Relaxed structures from a DFT study of interstitial C near the interface of SiO2 on 4H-SiC(1-100)

They can include metastable forms and reference structures, such as a clean host or a free molecule. Learned potentials proposed many of the starting structures, and made any amorphous part.

A periodic cell (C161H8O138Si224, charge -3, net moment 1 μB), relaxed in HSE06:
531
Lattice="12.3112 10.0772 0 -12.3112 10.0772 0 -0.1149 0.7693 25.09" pbc="T T T"
C -7.7 7.196 0.141
Si -4.676 5.166 0.194
Si 4.527 5.29 0.225
C -4.531 7.076 0.185
H -9.28 10.039 0.177
H 3.041 10.005 0.204
Si -4.718 15.349 0.188
Si 4.528 15.359 0.175
C 1.47 17.268 0.204
Si 1.478 5.294 0.343
C 1.48 7.182 0.283
C 4.578 7.185 0.257
Si -1.605 15.242 0.309
Si 1.462 15.379 0.3
C -1.683 17.13 0.281
Si -1.563 5.144 0.384
C -1.565 7.036 0.4
C 7.636 7.044 0.416
Si -6.142 7.775 1.044
C 6.076 14.651 1.048
Si 3.021 2.789 1.139
C -3.161 4.535 1.147
Si 6.165 7.729 1.146
Si -9.27 7.765 1.108
Si -6.222 12.79 1.147
Si 6.095 12.753 1.145
Si 3.02 12.866 1.118
C -3.171 14.633 1.123
C -6.254 14.652 1.074
Si -0.102 17.838 1.104
Si -0.025 2.646 1.175
Si -3.133 2.682 1.24
C -0.015 4.533 1.2
C 3.02 4.674 1.218
Si 9.1 7.719 1.17
Si -3.096 7.761 1.21
Si -0.032 7.76 1.218
Si 3.049 7.756 1.182
C -9.274 9.632 1.197
C -0.084 9.64 1.222
C 3.033 9.628 1.235
C 6.152 9.642 1.22
C 9.181 9.644 1.21
C -6.145 9.655 1.171
C -3.122 9.654 1.202
Si -0.033 12.743 1.159
Si -3.139 12.803 1.226
C -0.033 14.633 1.156
C 3.026 14.763 1.175
C -0.093 19.718 1.19
C 1.521 2.081 2.039
Si -10.827 10.265 2.038
Si -7.724 10.283 2.026
Si 4.589 10.273 2.049
C -7.767 12.176 2.015
C 1.519 12.175 2.027
C 4.539 12.182 2.009
C -1.573 2.075 2.086
Si -4.651 10.277 2.101
Si -1.594 10.274 2.113
Si 1.493 10.278 2.058
Si 7.657 10.256 2.11
Si 10.705 10.25 2.103
C -4.685 12.168 2.073
C -1.578 12.166 2.076
C 7.627 12.161 2.084
C -6.164 7.116 2.845
Si -6.204 5.215 2.87
Si -3.136 5.208 2.927
Si 6.1 5.235 2.885
Si -3.146 15.313 2.897
Si -0.05 15.287 2.928
Si 3.035 15.332 2.938
C -0.054 17.186 2.894
C 3.044 17.219 2.901
Si -0.032 5.199 2.968
Si 3.038 5.251 2.976
C -3.109 7.106 2.958
C -0.034 7.1 2.973
C 3.032 7.136 2.969
C 6.087 7.125 2.963
C -3.11 17.2 2.977
Si -1.575 2.698 3.841
Si 1.507 2.702 3.821
C -4.675 4.594 3.807
C -1.59 4.588 3.829
C 4.576 4.597 3.827
Si -4.653 7.737 3.813
Si -1.571 7.733 3.849
Si 7.648 7.726 3.83
Si -7.716 7.753 3.77
Si 4.578 7.752 3.841
C -10.82 9.632 3.817
C -7.721 9.639 3.805
C 1.49 9.639 3.838
C 4.577 9.646 3.837
Si -7.747 12.789 3.803
Si -4.667 12.794 3.829
Si -1.578 12.793 3.83
Si 1.505 12.792 3.808
Si 4.561 12.788 3.795
Si 7.644 12.78 3.832
C -4.673 14.676 3.806
C -1.593 14.676 3.813
C 1.499 14.683 3.83
C 4.577 14.681 3.799
Si -1.581 17.807 3.83
Si 1.49 17.823 3.792
C 1.502 4.591 3.861
Si 1.502 7.748 3.851
C -4.649 9.624 3.854
C -1.582 9.623 3.866
C 7.66 9.623 3.87
C 10.734 9.622 3.864
Si -0.037 0.181 4.722
C -0.033 2.078 4.718
Si -9.272 10.258 4.694
Si -6.194 10.267 4.71
Si -3.114 10.264 4.739
Si -0.037 10.266 4.729
Si 3.037 10.267 4.712
Si 6.116 10.261 4.717
Si 9.197 10.253 4.737
C -9.275 12.152 4.703
C -6.207 12.158 4.695
C -3.116 12.159 4.712
C -0.033 12.164 4.7
C 3.033 12.165 4.699
C 6.102 12.159 4.692
C 9.192 12.154 4.718
Si -4.659 5.226 5.585
Si -1.58 5.222 5.603
Si 1.5 5.223 5.629
Si 4.582 5.226 5.598
C -7.718 7.124 5.562
C -4.649 7.118 5.591
C -1.572 7.113 5.62
C 1.501 7.118 5.63
C 4.576 7.121 5.62
C 7.662 7.116 5.614
Si -4.655 15.303 5.587
Si -1.579 15.304 5.589
Si 1.496 15.306 5.605
Si 4.582 15.305 5.575
C -1.562 17.194 5.613
C 1.502 17.199 5.587
Si -0.037 2.701 6.488
C -3.115 4.592 6.481
C -0.05 4.59 6.505
C 3.045 4.591 6.505
Si -6.185 7.747 6.469
Si -3.109 7.744 6.494
Si -0.038 7.74 6.512
Si 3.046 7.739 6.507
Si 6.126 7.738 6.489
C -9.269 9.628 6.474
C -6.185 9.633 6.481
C -3.101 9.631 6.508
C -0.034 9.628 6.501
C 3.037 9.631 6.49
C 6.124 9.63 6.491
C 9.21 9.627 6.507
Si -9.274 12.779 6.472
Si -6.195 12.78 6.464
Si -3.102 12.782 6.483
Si -0.034 12.785 6.469
Si 3.035 12.784 6.466
Si 6.116 12.78 6.454
Si 9.2 12.778 6.483
C -6.194 14.667 6.474
C -3.107 14.671 6.484
C -0.046 14.675 6.495
C 3.046 14.676 6.487
C 6.112 14.669 6.461
Si -3.106 17.813 6.492
Si -0.034 17.816 6.497
Si 3.051 17.818 6.467
C -0.031 19.705 6.499
C -7.739 12.154 7.334
C -4.647 12.156 7.336
C 4.581 12.154 7.322
C 7.656 12.153 7.345
C -1.572 2.08 7.381
C 1.498 2.075 7.367
Si -10.805 10.259 7.373
Si -7.728 10.261 7.355
Si -4.642 10.265 7.374
Si -1.559 10.266 7.397
Si 1.501 10.261 7.38
Si 4.582 10.256 7.357
Si 7.668 10.257 7.368
Si 10.747 10.257 7.391
C -1.549 12.163 7.37
C 1.494 12.156 7.352
C -6.17 7.116 8.239
Si -6.185 15.293 8.243
Si 6.118 15.302 8.227
Si -3.107 5.227 8.258
Si -0.05 5.218 8.284
Si 3.054 5.218 8.287
C -3.101 7.117 8.269
C -0.04 7.11 8.293
C 3.054 7.112 8.286
C 6.141 7.111 8.257
Si -3.102 15.297 8.266
Si -0.053 15.301 8.281
Si 3.049 15.3 8.274
C -3.099 17.192 8.27
C -0.034 17.194 8.285
C 3.06 17.194 8.259
Si 1.498 2.691 9.139
C -4.659 4.59 9.087
Si -7.691 7.737 9.136
Si -4.636 7.75 9.15
C -7.715 9.62 9.118
C -4.626 9.63 9.143
C 4.594 9.611 9.122
C 7.681 9.627 9.139
Si -7.727 12.779 9.097
Si -4.63 12.773 9.107
Si 1.488 12.769 9.12
Si 4.589 12.779 9.071
Si 7.658 12.78 9.107
C -4.648 14.668 9.107
C 1.489 14.662 9.144
Si 1.516 17.819 9.147
Si -1.574 2.704 9.158
C -1.589 4.594 9.203
C 1.489 4.58 9.151
C 4.605 4.592 9.167
Si -1.577 7.742 9.187
Si 1.51 7.734 9.16
Si 4.618 7.724 9.151
Si 7.675 7.738 9.151
C -10.804 9.629 9.155
C -1.544 9.627 9.173
C 1.503 9.622 9.158
C 10.756 9.625 9.171
Si -1.541 12.784 9.156
C -1.581 14.679 9.217
C 4.605 14.669 9.159
Si -1.581 17.81 9.183
C -3.069 12.148 9.949
C 3.054 12.118 9.903
C 6.107 12.146 9.943
C -6.198 12.151 9.917
Si -9.244 10.24 10.012
Si 3.06 10.22 10.01
Si -6.172 10.273 9.998
Si -3.083 10.276 10.045
Si 6.129 10.262 9.981
Si 9.216 10.26 10.039
C -9.266 12.136 9.982
C 9.189 12.145 10.002
C -0.035 2.084 10.06
Si -0.016 10.26 10.091
C -0.001 12.166 10.098
Si -0.025 20.335 10.069
Si -4.661 5.23 10.832
Si 1.496 5.22 10.916
C -7.644 7.108 10.92
C -4.625 7.123 10.927
C 1.523 7.111 10.93
C 4.662 7.108 10.935
C 7.679 7.13 10.931
Si -4.66 15.298 10.867
Si 1.479 15.307 10.91
C 1.522 17.201 10.925
Si -1.588 5.241 11.008
Si 4.662 5.207 10.977
C -1.586 7.127 10.991
Si -1.613 15.305 11.044
Si 4.647 15.294 10.969
C -1.603 17.209 10.991
Si 3.035 12.767 11.6
C 3.045 4.584 11.745
C 6.143 9.683 11.741
Si -6.119 12.725 11.685
Si -3.121 12.704 11.745
Si 6.07 12.747 11.695
Si -9.239 12.782 11.727
C 3.032 14.658 11.729
Si -0.052 2.72 11.842
C -3.188 4.55 11.764
Si -0.017 7.74 11.812
Si 3.109 7.688 11.778
Si -6.128 7.803 11.825
Si 6.173 7.809 11.818
C -9.223 9.583 11.789
C 3.081 9.562 11.794
C -6.17 9.655 11.75
C -3.054 9.655 11.821
C 9.227 9.68 11.831
Si 9.201 12.749 11.769
C -3.208 14.592 11.812
C 6.211 14.62 11.842
Si -0.034 17.822 11.798
Si 3.117 17.778 11.764
C -0.037 4.614 11.911
Si -3.122 7.805 11.864
C 0.004 9.605 11.895
Si -0.01 12.812 11.917
C -6.101 14.63 11.852
C -0.041 14.714 11.929
Si -3.143 17.878 11.865
C -0.02 19.687 11.874
C -4.63 12.105 12.435
C 1.542 2.029 12.624
Si 4.601 10.276 12.638
Si -4.63 10.366 12.618
C -7.716 12.172 12.565
C 4.52 12.167 12.571
C 7.602 12.186 12.619
C -1.583 2.07 12.679
Si -10.741 10.197 12.666
Si 1.588 10.207 12.715
Si -7.682 10.288 12.651
Si 7.653 10.316 12.66
C -1.568 12.14 12.672
C 1.625 12.117 12.653
Si -1.541 10.275 12.777
Si 10.763 10.278 12.785
O -3.604 4.92 13.12
O 3.242 6.929 13.238
O -3.643 14.804 13.196
O 3.28 16.999 13.213
O -0.034 7.055 13.305
O -0.068 17.171 13.302
Si 3.034 5.319 13.438
O 6.355 7.555 13.444
Si 2.989 15.41 13.428
O -5.91 7.486 13.45
O -3.326 7.538 13.492
Si 7.165 14.515 13.501
O -3.363 17.583 13.484
Si 0.116 5.461 13.607
Si -5.241 14.513 13.59
Si 0.085 15.576 13.613
H -1.617 2.478 13.697
H -1.683 12.538 13.689
O 2.138 12.611 13.927
O 7.316 12.902 13.855
C 1.614 2.469 14.02
H 4.654 9.838 14.046
O -4.68 9.717 14.138
H -7.669 9.827 14.053
Si 3.779 12.862 14.103
O 4.165 4.506 14.25
O 1.604 5.163 14.172
O -10.545 9.712 14.196
O 7.638 9.701 14.165
Si -7.531 13.043 14.156
O 1.57 15.324 14.183
Si -4.634 8.108 14.307
Si 7.65 8.065 14.334
O 1.792 9.713 14.253
O 4.017 14.488 14.291
O -1.455 9.827 14.358
O 10.849 9.845 14.364
O -5.946 13.247 14.387
O -0.886 5.056 14.802
O -0.916 15.185 14.815
O 0.856 2.351 14.917
O -5.631 5.109 14.851
O -5.445 15.528 14.855
O -8.167 12.244 15.398
O 4.234 12.187 15.47
Si -10.501 9.033 15.656
Si 1.813 9.028 15.726
O 2.841 17.852 15.727
O -4.622 7.843 15.911
O 2.823 7.762 15.884
O 7.695 7.868 15.938
Si -1.09 9.427 15.886
Si -1.087 19.513 15.896
O 0.277 8.556 15.976
O 0.29 18.653 15.959
Si -6.129 15.365 16.33
Si -0.97 4.685 16.375
O -7.171 6.463 16.413
O 5.159 6.537 16.434
O -1.273 13.182 16.443
Si -0.979 14.771 16.377
Si 6.148 15.269 16.368
O -1.338 3.12 16.512
O -2.313 8.677 16.595
O -2.272 18.691 16.576
O -9.972 10.13 16.733
Si -8.252 7.583 16.789
O 2.308 10.135 16.813
O -0.789 10.714 16.795
O 11.489 10.711 16.835
Si -8.127 13.003 16.834
O -6.872 13.999 16.824
Si 4.087 7.617 16.922
Si 4.207 12.966 16.89
O 2.921 3.894 17.048
O -2.177 5.501 17.048
O -7.62 9.088 17.019
O 5.486 13.92 16.95
O 2.952 13.978 17.013
O 4.681 9.146 17.071
O 0.447 15.024 17.145
O -2.192 15.508 17.114
O 0.436 4.937 17.166
Si -3.765 8.364 17.222
Si 8.581 8.371 17.235
O -4.86 5.274 17.268
O -4.891 15.335 17.33
Si -0.619 2.058 17.493
Si -0.589 12.13 17.46
Si -8.643 10.209 17.671
O 0.962 12.521 17.676
O 0.927 2.44 17.771
Si 1.535 3.938 17.844
Si 3.639 10.213 17.766
O -8.09 11.724 17.845
Si 1.555 14.022 17.801
O 7.964 9.706 17.939
O 4.178 11.737 17.933
Si -3.478 5.557 18.005
O -4.462 9.644 17.982
Si -3.509 15.621 18.057
O 3.356 17.246 18.191
O -3.613 7.161 18.33
O -3.591 17.238 18.338
O 3.542 7.2 18.381
O -1.228 12.252 18.928
O -1.271 2.196 18.955
O -3.347 4.42 19.162
O -8.979 9.647 19.157
O -3.41 14.467 19.209
O 3.333 9.677 19.25
O 1.891 14.4 19.331
O 1.89 4.352 19.36
Si -8.783 8.072 19.525
Si -4.184 10.207 19.511
Si 8.168 10.239 19.503
O -2.611 9.799 19.631
O 9.757 9.842 19.643
Si 3.648 8.134 19.731
O 8.035 11.919 19.746
O -4.348 11.85 19.764
O -7.27 7.833 20.009
O -0.08 18.487 19.979
O -0.419 8.27 20.317
Si -3.738 13.319 20.344
Si 8.654 13.358 20.316
O 5.088 8.015 20.355
O 7.13 9.42 20.407
Si -0.958 2.226 20.543
O -5.151 9.337 20.53
Si -0.987 12.301 20.529
Si -1.297 19.459 20.547
O 2.305 7.719 20.563
O 2.412 17.692 20.567
Si -1.505 9.413 20.745
Si 1.266 14.492 20.819
Si 1.291 4.412 20.858
O 0.535 15.941 20.915
Si 0.845 17.538 20.946
O 0.246 3.19 21.002
O 0.541 5.843 21.001
O 11.69 10.793 21.018
O 0.211 13.279 20.982
O -2.323 2.853 21.137
Si 0.804 7.446 21.059
Si -6.09 8.1 21.069
O -0.702 10.794 21.06
O -2.371 12.883 21.102
O 6.877 6.494 21.215
O -5.3 6.701 21.282
Si 6.524 8.131 21.389
O 7.849 14.28 21.429
O -4.583 14.113 21.482
O -1.892 18.531 21.66
O -2.483 8.942 21.939
O 2.462 14.268 21.924
O 2.483 4.186 21.961
Si -4.444 5.649 22.181
Si -4.549 15.616 22.177
O -3.042 16.267 22.29
O -3.006 6.422 22.376
O 7.922 8.396 22.444
O -6.843 8.362 22.472
O 0.691 18.041 22.47
O 0.676 7.928 22.587
O 5.509 8.228 22.698
Si -2.943 17.869 22.665
Si -2.861 7.893 23.076
O -9.362 9.035 23.14
O 2.959 8.983 23.216
Si 2.754 4.535 23.518
Si 2.744 14.602 23.483
Si -7.822 8.943 23.601
Si 1.41 18.897 23.617
O -4.956 5.462 23.72
Si 1.431 8.802 23.695
Si 4.506 8.887 23.702
O -11.564 10.318 23.693
O 0.77 10.307 23.727
O -7.311 10.494 23.737
O -5.005 15.504 23.745
O 4.086 5.442 23.803
O 4.963 10.472 23.791
O 4.095 15.506 23.755
O 1.452 5.425 23.934
O -4.255 8.235 23.901
O -1.82 10.936 23.922
O 7.641 10.938 23.906
O 10.478 10.947 23.896
O -4.657 10.972 23.887
O 1.455 15.507 23.892
H -1.619 15.55 24.007
O -2.053 18.239 24.005
H -1.621 5.501 24.064
O -1.616 8.117 24.089
Si -0.353 1.048 24.57
O 2.854 3.276 24.582
Si -0.332 11.111 24.594
Si 6.173 11.147 24.605
Si -6.13 11.205 24.574
Si -3.239 11.288 24.63
Si 9.057 11.253 24.635
O 2.852 13.356 24.558
O -0.11 2.664 24.78
O -0.103 12.729 24.782
O -6.359 12.803 24.766
O 5.965 12.769 24.774
O -3.229 12.902 24.83
O 9.073 12.884 24.836
